Relaxed crystal structures

Sr3FeMoO7 (I4mm), relaxed in r2SCAN+U:
{"group": "I4mm", "cell": {"a": 3.967, "c": 20.565}, "sites": [["Sr", "2a", 0, 0, 0], ["Sr", "2a", 0, 0, 0.1683], ["Sr", "2a", 0, 0, 0.3666], ["Fe", "2a", 0, 0, 0.5765], ["Mo", "2a", 0, 0, 0.7786], ["O", "2a", 0, 0, 0.4818], ["O", "2a", 0, 0, 0.6898], ["O", "2a", 0, 0, 0.8738], ["O", "4b", 0, 0.5, 0.0875], ["O", "4b", 0, 0.5, 0.2819]]}

Sr3FeRuO7 (I4mm), relaxed in r2SCAN+U:
{"group": "I4mm", "cell": {"a": 3.881, "c": 20.981}, "sites": [["Sr", "2a", 0, 0, 0], ["Sr", "2a", 0, 0, 0.1695], ["Sr", "2a", 0, 0, 0.3705], ["Fe", "2a", 0, 0, 0.5772], ["Ru", "2a", 0, 0, 0.7805], ["O", "2a", 0, 0, 0.4837], ["O", "2a", 0, 0, 0.6911], ["O", "2a", 0, 0, 0.8766], ["O", "4b", 0, 0.5, 0.0882], ["O", "4b", 0, 0.5, 0.2835]]}

Sr3CoFeO7 (I4mm), relaxed in r2SCAN+U:
{"group": "I4mm", "cell": {"a": 3.865, "c": 19.916}, "sites": [["Sr", "2a", 0, 0, 0], ["Sr", "2a", 0, 0, 0.1855], ["Sr", "2a", 0, 0, 0.3632], ["Fe", "2a", 0, 0, 0.5862], ["Co", "2a", 0, 0, 0.7801], ["O", "2a", 0, 0, 0.4893], ["O", "2a", 0, 0, 0.6848], ["O", "2a", 0, 0, 0.8742], ["O", "4b", 0, 0.5, 0.0879], ["O", "4b", 0, 0.5, 0.2782]]}

Ba3FeRuO7 (I4mm), relaxed in r2SCAN+U:
{"group": "I4mm", "cell": {"a": 3.972, "c": 22.177}, "sites": [["Ba", "2a", 0, 0, 0], ["Ba", "2a", 0, 0, 0.1726], ["Ba", "2a", 0, 0, 0.369], ["Fe", "2a", 0, 0, 0.576], ["Ru", "2a", 0, 0, 0.7781], ["O", "2a", 0, 0, 0.4874], ["O", "2a", 0, 0, 0.6937], ["O", "2a", 0, 0, 0.8686], ["O", "4b", 0, 0.5, 0.0871], ["O", "4b", 0, 0.5, 0.2807]]}

Ba3CoFeO7 (Cm), relaxed in r2SCAN+U:
{"group": "Cm", "cell": {"a": 10.044, "b": 5.68, "c": 7.04, "beta": 88.1}, "sites": [["Ba", "2a", 0, 0, 0.02], ["Ba", "2a", 0.3342, 0, 0.396], ["Ba", "2a", 0.6749, 0, 0.7331], ["Fe", "2a", 0.3286, 0, 0.8764], ["Co", "2a", 0.6849, 0, 0.1837], ["O", "2a", 0.5136, 0, 0.1223], ["O", "4b", 0.7543, 0.2707, 1.0526], ["O", "2a", 0.7764, 0, 0.3925], ["O", "2a", 0.1882, 0, 0.7311], ["O", "4b", 0.4175, 0.2208, 0.7485]]}

Ba3FeIrO7 (I4mm), relaxed in r2SCAN+U:
{"group": "I4mm", "cell": {"a": 4.015, "c": 21.846}, "sites": [["Ba", "2a", 0, 0, 0], ["Ba", "2a", 0, 0, 0.1731], ["Ba", "2a", 0, 0, 0.3663], ["Fe", "2a", 0, 0, 0.5762], ["Ir", "2a", 0, 0, 0.777], ["O", "2a", 0, 0, 0.4867], ["O", "2a", 0, 0, 0.6911], ["O", "2a", 0, 0, 0.8673], ["O", "4b", 0, 0.5, 0.0871], ["O", "4b", 0, 0.5, 0.2795]]}

Ra3FeIrO7 (I4mm), relaxed in r2SCAN+U:
{"group": "I4mm", "cell": {"a": 4.067, "c": 22.655}, "sites": [["Ra", "2a", 0, 0, 0], ["Ra", "2a", 0, 0, 0.1738], ["Ra", "2a", 0, 0, 0.3658], ["Fe", "2a", 0, 0, 0.5753], ["Ir", "2a", 0, 0, 0.7768], ["O", "2a", 0, 0, 0.4898], ["O", "2a", 0, 0, 0.6943], ["O", "2a", 0, 0, 0.8635], ["O", "4b", 0, 0.5, 0.0867], ["O", "4b", 0, 0.5, 0.2796]]}

Sr3MnFeO7 (I4mm), relaxed in r2SCAN+U:
{"group": "I4mm", "cell": {"a": 3.836, "c": 20.062}, "sites": [["Sr", "2a", 0, 0, 0], ["Sr", "2a", 0, 0, 0.184], ["Sr", "2a", 0, 0, 0.3659], ["Fe", "2a", 0, 0, 0.5872], ["Mn", "2a", 0, 0, 0.7808], ["O", "2a", 0, 0, 0.4905], ["O", "2a", 0, 0, 0.6831], ["O", "2a", 0, 0, 0.8751], ["O", "4b", 0, 0.5, 0.0872], ["O", "4b", 0, 0.5, 0.2786]]}

Ba3FeOsO7 (Cm), relaxed in r2SCAN+U:
{"group": "Cm", "cell": {"a": 10.098, "b": 5.798, "c": 7.237, "beta": 90.61}, "sites": [["Ba", "2a", 0, 0, 0.02], ["Ba", "2a", 0.3216, 0, 0.4377], ["Ba", "2a", 0.665, 0, 0.7497], ["Os", "2a", 0.3329, 0, 0.9151], ["Fe", "2a", 0.6681, 0, 0.186], ["O", "2a", 0.4869, 0, 0.1092], ["O", "4b", 0.746, 0.2619, 0.0798], ["O", "2a", 0.7166, 0, 0.4268], ["O", "2a", 0.1821, 0, 0.7538], ["O", "4b", 0.4135, 0.2274, 0.7647]]}

Ba3FeOsO7 (Amm2), relaxed in r2SCAN+U:
{"group": "Amm2", "cell": {"a": 5.54, "b": 5.594, "c": 13.573}, "sites": [["Os", "2a", 0, 0, 0], ["Fe", "2b", 0.5, 0, 0.5265], ["Ba", "2b", 0.5, 0, 0.1496], ["Ba", "2a", 0, 0, 0.654], ["Ba", "2b", 0.5, 0, 0.8676], ["O", "2a", 0, 0, 0.1464], ["O", "2a", 0, 0, 0.8577], ["O", "2b", 0.5, 0, 0.6695], ["O", "8f", 0.2575, 0.245, 0.0051]]}
